Relaxed structures from a DFT study of these cases, among others:
- the reaction Zr(acac)3* + F* + Hacac(g) → Zr(acac)4* + HF(g) at the added Zr atom (originally bonded to 6 F) on β-ZrF4(100) with one added ZrF4 unit
- the reaction Zr(acac)4* → Zr(acac)4(g) at the added Zr atom (originally bonded to 6 F) on β-ZrF4(100) with one added ZrF4 unit
- the reaction Zr* + 4 F* → ZrF4(g) at the added Zr atom (originally bonded to 6 F) on β-ZrF4(100) with one added ZrF4 unit
- the reaction Zr* + 4 F* + 4 Hacac(g) → Zr(acac)4(g) + 4 HF(g) at the added Zr atom (originally bonded to 6 F) on β-ZrF4(100) with one added ZrF4 unit
- the etch reaction ZrF4(s) + 4 Hacac(g) → Zr(acac)4(g) + 4 HF(g) of bulk ZrF4 (C2/c)
- the reaction Zr(acac)3* + F* + Sn(acac)2(g) → Zr(acac)4* + SnF(acac)(g) at the added Zr atom (originally bonded to 6 F) on β-ZrF4(100) with one added ZrF4 unit
- the reaction Zr* + 4 F* + 4 Sn(acac)2(g) → Zr(acac)4(g) + 4 SnF(acac)(g) at the added Zr atom (originally bonded to 6 F) on β-ZrF4(100) with one added ZrF4 unit
- the added Zr atom (originally bonded to 6 F) carrying 3 acac (the surface has 3 F fewer) on β-ZrF4(100) with one added ZrF4 unit

They can include metastable forms and reference structures, such as a clean host or a free molecule. Learned potentials proposed many of the starting structures, and made any amorphous part.

A slab (C20F128H28O8Zr33), relaxed in r2SCAN+rVV10 with the first 54 atoms held:
217
Lattice="12.5928 0 0 3.1541 12.1914 0 0 0 35" pbc="T T F"
F 8.293 0.229 6.013
F 3.203 1.425 6
F 3.574 6.325 6.014
F 11.076 7.521 6
F 10.513 4.226 6.604
F 6.764 6.041 6.618
F 5.794 10.322 6.604
F 14.638 12.137 6.617
F 1.495 4.386 6.896
F 9.369 10.482 6.896
F 5.878 0.895 7.079
F 13.751 6.991 7.079
F 4.005 3.724 7.285
F 11.879 9.819 7.285
Zr 4.113 1.719 7.613
Zr 2.83 5.574 7.57
Zr 11.987 7.815 7.613
Zr 10.704 11.67 7.57
F 10.845 2.102 8.087
F 6.126 8.197 8.088
F 8.74 5.354 8.188
F 4.021 11.45 8.188
F 11.486 5.972 8.32
F 6.767 12.068 8.32
F 4.787 5.819 8.4
F 12.66 11.915 8.4
Zr 11.532 0.152 8.48
Zr 10.416 4.125 8.471
Zr 6.812 6.248 8.48
Zr 5.697 10.221 8.471
F 7.436 0.999 9.049
F 2.662 2.151 9
F 2.717 7.094 9.049
F 10.536 8.247 9.001
F 0.376 1.393 9.327
F 5.309 2.244 9.284
F 8.855 3.015 9.265
F 12.305 3.808 9.312
F 6.688 4.335 9.289
F 8.249 7.488 9.327
F 13.182 8.34 9.285
F 4.135 9.111 9.265
F 7.586 9.904 9.312
F 14.561 10.431 9.289
F 2.225 4.56 9.396
F 10.1 10.656 9.396
F 10.72 0.757 10.428
Zr 7.088 2.545 10.386
Zr 1.327 2.974 10.4
F 10.132 5.055 10.414
F 6.001 6.853 10.428
Zr 2.369 8.641 10.386
Zr 9.201 9.069 10.4
F 5.413 11.15 10.414
F 6.218 0.951 11.437
F 1.824 1.18 11.448
F 9.701 7.291 11.435
F 8.642 1.642 11.484
F 3.086 3.315 11.496
F 5.621 3.485 11.549
F 8.026 4.056 11.465
F 13.378 4.652 11.521
F 14.088 7.057 11.456
F 3.916 7.744 11.506
F 7.55 8.563 11.545
F 10.964 9.435 11.51
F 13.488 9.567 11.55
F 3.302 10.152 11.475
F 8.685 10.74 11.547
F 12.284 2.456 11.563
Zr 9.38 5.397 12.345
F 12.214 0.094 12.391
Zr 10.604 1.467 12.369
F 10.293 3.492 12.379
F 7.486 6.197 12.368
Zr 5.888 7.562 12.363
F 5.556 9.582 12.385
Zr 4.664 11.484 12.35
F 5.083 5.697 12.747
F 11.391 5.689 12.757
F 6.673 11.773 12.776
F 12.975 11.774 12.763
F 4.609 1.785 13.127
F 2.685 5.152 13.077
Zr 4.308 3.818 13.168
Zr 13.401 5.972 13.151
F 12.505 7.88 13.185
Zr 12.177 9.905 13.179
F 10.578 11.283 13.151
Zr 8.693 12.092 13.158
F 9.376 6.781 13.934
F 1.521 0.661 13.963
F 6.889 1.278 13.982
F 9.291 1.8 13.966
F 13.118 4.025 14.007
F 8.636 4.345 14.025
F 2.21 7.276 14.033
F 4.595 7.892 14.028
F 7.079 8.026 14.035
F 14.142 9.711 14.043
F 8.374 10.175 14.046
F 11.806 1.892 14.068
F 2.713 2.82 14.096
F 6.21 3.665 14.078
F 10.546 8.944 14.07
F 3.946 10.419 14.087
F 4.836 0.21 15.107
Zr 0.982 2.305 15.133
Zr 7.832 2.755 15.145
F 4.139 4.679 15.073
F 12.661 6.224 15.08
Zr 3.103 8.796 15.136
F 12.087 10.694 15.115
Zr 8.814 8.419 15.153
F 12.723 0.647 16.137
F 9.623 3.121 16.128
F 7.968 6.765 16.079
F 13.879 8.253 16.15
F 8.216 0.927 16.173
F 6.075 2.233 16.223
F 1.889 3.877 16.229
F 10.421 7.536 16.227
F 9.755 10.004 16.24
F 2.557 1.405 16.295
F 3.532 7.083 16.317
F 4.806 9.264 16.337
F 12.182 3.055 16.478
F 7.435 4.267 16.495
F 7.432 9.194 16.487
F 15.164 10.263 16.537
Zr 4.524 1.146 17.024
Zr 3.36 5.118 17.036
Zr 12.317 7.171 16.998
Zr 11.217 11.214 17.029
F 11.364 5.35 17.218
F 13.26 11.833 17.179
F 4.056 3.167 17.275
F 5.364 5.495 17.265
F 14.059 6.022 17.333
F 11.96 9.26 17.318
F 6.816 11.49 17.304
F 9.4 12.16 17.413
Zr 15.166 11.847 17.847
Zr 7.403 5.873 17.941
Zr 10.71 3.424 17.971
Zr 6.015 9.695 18.046
F 4.502 11.327 18.045
F 6.222 7.648 18.087
F 9.125 4.699 18.315
F 11.871 1.554 18.452
H 2.381 8.265 18.49
F 9.415 2.141 18.593
F 8.656 7.163 18.622
F 4.568 1.282 18.905
F 3.283 5.058 18.932
F 12.328 7.205 18.885
F 11.38 11.245 18.904
H 1.927 1.426 19.017
F 7.515 9.836 19.311
O 4.6 9.158 19.373
F 14.67 11.101 19.517
H 7.004 1.083 19.588
F 11.59 3.957 19.573
F 6.742 5.145 19.582
C 2.507 8.075 19.558
H 2.084 7.108 19.811
C 3.946 8.172 19.926
C 1.864 1.518 20.103
H 14.542 8.86 20.076
H 0.958 2.056 20.375
H 2.741 2.099 20.4
H 10.351 7.026 20.443
O 6.082 11.603 20.395
C 6.996 1.372 20.635
H 6.987 2.457 20.726
C 1.954 0.174 20.76
C 4.49 7.28 20.816
H 11.471 8.267 20.932
H 7.924 0.982 21.064
H 3.849 6.466 21.125
O 6.63 8.218 21.114
O 8.779 11.697 21.094
C 5.837 0.737 21.329
C 10.772 7.526 21.319
C 5.795 7.316 21.363
O 9.128 9.186 21.427
Zr 7.285 10.258 21.625
C 4.166 11.992 21.705
H 0.151 0.437 21.854
H 11.293 6.795 21.934
C 9.666 8.214 22.037
C 5.076 1.482 22.241
H 5.587 5.336 22.182
H 7.242 6.012 22.221
C 6.182 6.235 22.325
H 5.298 2.532 22.364
O 5.208 9.978 22.352
C 4.207 10.746 22.359
H 2.76 9.255 22.773
H 14.737 10.912 22.995
O 6.979 11.842 23.034
C 4.128 0.891 23.066
C 3.007 10.262 23.116
H 6.017 6.615 23.339
C 9.273 7.796 23.318
O 7.551 9.388 23.568
H 9.814 6.988 23.788
H 2.326 1.669 23.86
C 8.266 8.437 24.03
C 3.394 1.7 24.092
H 3.729 2.735 24.123
H 3.263 10.182 24.175
H 3.521 1.24 25.073
C 7.965 8.043 25.446
H 6.898 7.831 25.544
H 8.545 7.183 25.771
H 8.177 8.891 26.101

A slab (C20F128H28O8Zr33), relaxed in r2SCAN+rVV10 with the first 54 atoms held:
217
Lattice="12.5928 0 0 3.1541 12.1914 0 0 0 35" pbc="T T F"
F 8.293 0.229 6.013
F 3.203 1.425 6
F 3.574 6.325 6.014
F 11.076 7.521 6
F 10.513 4.226 6.604
F 6.764 6.041 6.618
F 5.794 10.322 6.604
F 14.638 12.137 6.617
F 1.495 4.386 6.896
F 9.369 10.482 6.896
F 5.878 0.895 7.079
F 13.751 6.991 7.079
F 4.005 3.724 7.285
F 11.879 9.819 7.285
Zr 4.113 1.719 7.613
Zr 2.83 5.574 7.57
Zr 11.987 7.815 7.613
Zr 10.704 11.67 7.57
F 10.845 2.102 8.087
F 6.126 8.197 8.088
F 8.74 5.354 8.188
F 4.021 11.45 8.188
F 11.486 5.972 8.32
F 6.767 12.068 8.32
F 4.787 5.819 8.4
F 12.66 11.915 8.4
Zr 11.532 0.152 8.48
Zr 10.416 4.125 8.471
Zr 6.812 6.248 8.48
Zr 5.697 10.221 8.471
F 7.436 0.999 9.049
F 2.662 2.151 9
F 2.717 7.094 9.049
F 10.536 8.247 9.001
F 0.376 1.393 9.327
F 5.309 2.244 9.284
F 8.855 3.015 9.265
F 12.305 3.808 9.312
F 6.688 4.335 9.289
F 8.249 7.488 9.327
F 13.182 8.34 9.285
F 4.135 9.111 9.265
F 7.586 9.904 9.312
F 14.561 10.431 9.289
F 2.225 4.56 9.396
F 10.1 10.656 9.396
F 10.72 0.757 10.428
Zr 7.088 2.545 10.386
Zr 1.327 2.974 10.4
F 10.132 5.055 10.414
F 6.001 6.853 10.428
Zr 2.369 8.641 10.386
Zr 9.201 9.069 10.4
F 5.413 11.15 10.414
F 1.826 1.187 11.441
F 9.702 7.292 11.437
F 6.215 0.963 11.464
F 8.64 1.641 11.479
F 3.103 3.32 11.48
F 8.024 4.058 11.458
F 13.395 4.641 11.545
F 14.107 7.059 11.468
F 3.923 7.743 11.503
F 7.552 8.566 11.546
F 10.966 9.439 11.506
F 13.492 9.586 11.539
F 3.302 10.153 11.466
F 8.686 10.75 11.54
F 12.276 2.462 11.557
F 5.622 3.473 11.564
Zr 9.383 5.392 12.34
Zr 4.658 11.485 12.35
F 12.206 0.1 12.377
Zr 10.601 1.471 12.366
F 10.287 3.495 12.385
F 7.496 6.203 12.369
Zr 5.886 7.562 12.368
F 5.558 9.579 12.384
F 11.398 5.695 12.74
F 5.101 5.686 12.773
F 6.671 11.768 12.777
F 12.979 11.782 12.767
F 2.699 5.177 13.072
F 4.596 1.779 13.179
Zr 4.286 3.809 13.166
Zr 13.403 5.979 13.172
F 12.526 7.885 13.151
Zr 12.2 9.911 13.169
F 10.579 11.273 13.155
Zr 8.685 12.082 13.166
F 1.496 0.668 13.939
F 9.409 6.767 13.934
F 6.87 1.24 14.033
F 9.259 1.801 13.958
F 2.641 2.852 14.039
F 8.607 4.342 14.018
F 4.583 7.887 14.023
F 7.096 8.029 14.033
F 10.584 8.914 14.046
F 14.152 9.684 14.049
F 8.401 10.145 14.008
F 11.783 1.914 14.061
F 6.199 3.647 14.091
F 13.084 4.075 14.065
F 2.193 7.252 14.121
F 3.928 10.42 14.054
F 4.807 0.142 15.127
Zr 7.806 2.743 15.144
F 4.125 4.636 15.097
F 12.611 6.298 15.09
Zr 8.875 8.424 15.104
F 12.113 10.679 15.107
Zr 0.944 2.292 15.156
Zr 3.125 8.818 15.175
F 7.964 6.73 15.996
F 12.711 0.619 16.102
F 9.624 3.158 16.085
F 8.24 0.958 16.219
F 2.595 1.408 16.177
F 6.013 2.223 16.242
F 1.877 3.863 16.24
F 13.906 8.297 16.243
F 4.915 9.341 16.209
F 9.834 10.011 16.178
F 10.408 7.532 16.263
F 3.577 7.066 16.351
F 7.527 9.232 16.442
F 12.181 3.029 16.539
F 7.454 4.244 16.514
F 2.683 10.311 16.533
Zr 4.476 1.089 17.043
Zr 3.33 5.087 17.032
Zr 12.325 7.18 17.02
Zr 11.282 11.234 17.038
F 11.38 5.334 17.216
F 13.303 11.692 17.222
F 5.372 5.27 17.31
F 14.059 6.021 17.317
F 6.56 11.473 17.324
F 3.977 3.109 17.388
F 11.926 9.248 17.417
F 9.357 12.115 17.364
F 5.949 7.56 17.567
Zr 7.338 5.952 17.803
Zr 15.342 11.874 17.948
Zr 10.59 3.467 17.96
Zr 6.134 9.541 17.977
F 11.282 1.512 18.328
F 9.106 5.032 18.298
F 8.331 7.49 18.446
F 4.347 10.37 18.453
F 1.109 0.715 18.555
F 9.003 2.567 18.613
F 4.516 1.163 18.938
F 3.295 5.168 18.937
F 12.323 7.128 18.912
F 11.332 11.395 18.92
F 7.793 10.018 19.077
F 11.412 3.948 19.613
F 14.635 11.159 19.579
O 6.547 5.713 19.666
O 5.869 8.619 19.875
H 12.524 9.548 19.981
H 5.036 3.658 20.222
H 6.726 1.722 20.348
H 3.04 9.016 20.312
H 8.303 0.956 20.475
C 5.605 5.67 20.532
H 1.581 1.161 20.602
C 4.933 8.111 20.604
O 10.023 9.516 20.637
H 3.192 1.713 20.943
H 8.61 5.04 20.929
C 12.315 9.065 20.933
O 6.407 11.299 20.884
C 7.429 1.277 21.048
C 4.869 6.769 20.977
C 10.883 8.647 20.998
C 5.293 4.31 21.061
H 12.993 8.231 21.093
C 3.84 9.019 21.06
H 4.191 10.044 21.137
Zr 8.013 9.871 21.238
O 8.913 11.806 21.188
C 2.329 1.217 21.394
O 8.191 7.77 21.414
H 6.191 3.897 21.525
C 10.52 7.379 21.464
H 4.059 6.523 21.65
H 11.295 6.647 21.633
C 9.191 6.979 21.565
C 6.824 0.08 21.697
H 12.472 9.829 21.702
H 7.772 2.006 21.784
H 4.474 4.318 21.775
C 5.897 12.035 21.793
C 8.869 5.549 21.862
H 3.41 8.682 22.002
H 1.946 1.794 22.233
H 9.72 5.029 22.297
H 8.004 5.496 22.526
O 6.507 9.396 22.718
C 10.584 11.705 22.833
O 8.996 9.984 23.121
C 5.687 11.575 23.104
H 11.474 12.175 23.229
C 5.9 10.243 23.459
C 10.045 10.618 23.503
H 2.044 0.04 23.809
H 4.752 8.84 24.56
H 10.991 9.069 24.593
C 5.388 9.705 24.76
C 10.674 10.101 24.761
H 11.527 10.699 25.074
H 6.235 9.343 25.347
H 4.833 10.445 25.331
H 9.928 10.078 25.557

A slab (C20F128H28O8Zr33), relaxed in r2SCAN+rVV10 with the first 54 atoms held:
217
Lattice="12.5928 0 0 3.1541 12.1914 0 0 0 35" pbc="T T F"
F 8.293 0.229 6.013
F 3.203 1.425 6
F 3.574 6.325 6.014
F 11.076 7.521 6
F 10.513 4.226 6.604
F 6.764 6.041 6.618
F 5.794 10.322 6.604
F 14.638 12.137 6.617
F 1.495 4.386 6.896
F 9.369 10.482 6.896
F 5.878 0.895 7.079
F 13.751 6.991 7.079
F 4.005 3.724 7.285
F 11.879 9.819 7.285
Zr 4.113 1.719 7.613
Zr 2.83 5.574 7.57
Zr 11.987 7.815 7.613
Zr 10.704 11.67 7.57
F 10.845 2.102 8.087
F 6.126 8.197 8.088
F 8.74 5.354 8.188
F 4.021 11.45 8.188
F 11.486 5.972 8.32
F 6.767 12.068 8.32
F 4.787 5.819 8.4
F 12.66 11.915 8.4
Zr 11.532 0.152 8.48
Zr 10.416 4.125 8.471
Zr 6.812 6.248 8.48
Zr 5.697 10.221 8.471
F 7.436 0.999 9.049
F 2.662 2.151 9
F 2.717 7.094 9.049
F 10.536 8.247 9.001
F 0.376 1.393 9.327
F 5.309 2.244 9.284
F 8.855 3.015 9.265
F 12.305 3.808 9.312
F 6.688 4.335 9.289
F 8.249 7.488 9.327
F 13.182 8.34 9.285
F 4.135 9.111 9.265
F 7.586 9.904 9.312
F 14.561 10.431 9.289
F 2.225 4.56 9.396
F 10.1 10.656 9.396
F 10.72 0.757 10.428
Zr 7.088 2.545 10.386
Zr 1.327 2.974 10.4
F 10.132 5.055 10.414
F 6.001 6.853 10.428
Zr 2.369 8.641 10.386
Zr 9.201 9.069 10.4
F 5.413 11.15 10.414
F 14.09 7.051 11.441
F 9.706 7.289 11.438
F 6.216 0.959 11.454
F 1.82 1.182 11.45
F 8.639 1.636 11.48
F 3.091 3.313 11.492
F 5.617 3.483 11.546
F 8.026 4.049 11.471
F 13.386 4.65 11.523
F 3.919 7.742 11.502
F 10.957 9.437 11.518
F 3.304 10.152 11.469
F 8.677 10.748 11.539
F 12.278 2.46 11.553
F 7.559 8.561 11.56
F 13.49 9.566 11.551
Zr 4.659 11.48 12.349
F 12.209 0.096 12.388
Zr 10.599 1.467 12.362
F 10.286 3.489 12.377
Zr 9.384 5.399 12.352
F 7.492 6.193 12.357
Zr 5.889 7.559 12.365
F 5.563 9.58 12.387
F 5.094 5.69 12.761
F 11.394 5.683 12.764
F 6.666 11.777 12.777
F 12.968 11.775 12.755
F 2.697 5.159 13.077
Zr 13.413 5.989 13.139
F 4.612 1.782 13.155
Zr 4.306 3.812 13.162
F 12.49 7.876 13.156
Zr 12.181 9.905 13.189
F 10.567 11.276 13.153
Zr 8.681 12.079 13.165
F 1.51 0.656 13.963
F 6.879 1.251 14.009
F 9.277 1.792 13.963
F 11.801 1.918 14.044
F 13.122 4.047 14.009
F 8.64 4.34 14.037
F 9.37 6.782 13.95
F 2.208 7.293 14.022
F 4.596 7.888 14.013
F 8.361 10.151 14.022
F 2.689 2.814 14.065
F 6.224 3.659 14.061
F 7.073 7.967 14.065
F 10.563 8.954 14.108
F 14.117 9.699 14.059
F 3.931 10.418 14.064
F 4.822 0.175 15.131
Zr 0.976 2.316 15.109
Zr 7.814 2.741 15.132
F 4.127 4.609 15.084
F 12.67 6.251 15.066
F 12.085 10.748 15.121
Zr 8.793 8.43 15.17
Zr 3.142 8.803 15.166
F 12.673 0.687 16.091
F 9.611 3.095 16.132
F 8.21 0.95 16.202
F 6.013 2.239 16.214
F 1.884 3.871 16.236
F 8.078 6.753 16.208
F 10.426 7.578 16.246
F 13.919 8.235 16.178
F 9.742 10.034 16.244
F 2.558 1.389 16.294
F 3.527 7.027 16.278
F 4.82 9.262 16.305
F 12.177 3.082 16.439
F 7.431 4.238 16.492
F 7.418 9.178 16.46
F 15.097 10.315 16.465
Zr 3.344 5.107 17.041
Zr 12.317 7.183 16.962
Zr 11.206 11.229 17.022
Zr 4.504 1.114 17.056
F 11.37 5.349 17.11
F 5.375 5.439 17.147
F 11.986 9.284 17.296
F 13.234 11.839 17.275
F 6.252 0 17.434
F 4.004 3.154 17.393
F 14.027 6.008 17.389
F 6.875 11.422 17.401
F 4.498 11.339 17.794
Zr 15.194 11.868 17.798
Zr 10.711 3.48 17.928
Zr 7.302 5.796 17.932
F 6.208 7.575 17.963
F 9.156 4.846 18.223
Zr 6.016 9.652 18.227
F 11.827 1.593 18.39
H 14.288 8.789 18.541
F 9.388 2.312 18.699
F 12.079 7.178 18.838
O 4.117 8.975 18.791
F 3.397 5.299 18.931
F 11.334 11.222 18.909
F 4.503 1.202 18.954
H 1.922 1.055 19.099
F 8.42 7.079 19.067
F 7.876 9.475 19.08
F 6.623 4.776 19.381
F 11.638 4.032 19.507
H 14.299 7.312 19.537
C 14.554 8.371 19.51
F 14.891 11.261 19.586
C 3.419 8.516 19.76
O 5.815 10.863 19.912
C 1.861 0.909 20.175
H 13.961 8.869 20.276
H 0.82 0.699 20.438
O 6.203 8.11 20.482
C 5.86 11.936 20.601
H 2.164 1.828 20.671
H 12.396 5.779 20.815
O 10.305 7.273 20.919
Zr 8.434 8.29 20.913
C 3.914 8.11 20.99
O 9.85 9.873 20.973
H 8.809 3.75 21.117
H 12.534 11.471 21.25
C 5.255 7.912 21.312
H 10.871 12.092 21.305
O 7.934 6.279 21.462
C 11.429 7.558 21.451
C 11.022 9.969 21.468
H 7.166 3.834 21.687
C 12.348 6.407 21.703
H 3.181 7.817 21.729
C 11.553 11.349 21.711
C 11.801 8.858 21.8
O 7.387 9.872 21.844
C 6.608 12.062 21.775
C 8.2 4.005 21.99
H 13.344 6.729 22
H 12.776 9.026 22.236
H 3.445 0.832 22.268
C 8.41 5.451 22.298
C 7.366 11.036 22.341
H 11.916 5.794 22.501
H 5.708 6.303 22.621
C 5.549 7.381 22.687
H 8.475 3.358 22.82
H 11.675 11.503 22.788
O 8.935 8.172 23.037
H 6.453 7.825 23.101
H 4.709 7.569 23.353
H 9.181 10.961 23.429
C 9.088 5.852 23.458
C 8.149 11.274 23.596
C 9.277 7.195 23.783
H 4.962 0.122 23.917
H 9.426 5.096 24.151
H 7.758 10.63 24.388
H 10.834 8.133 24.87
C 9.917 7.577 25.084
H 9.255 8.254 25.628
H 10.149 6.715 25.705
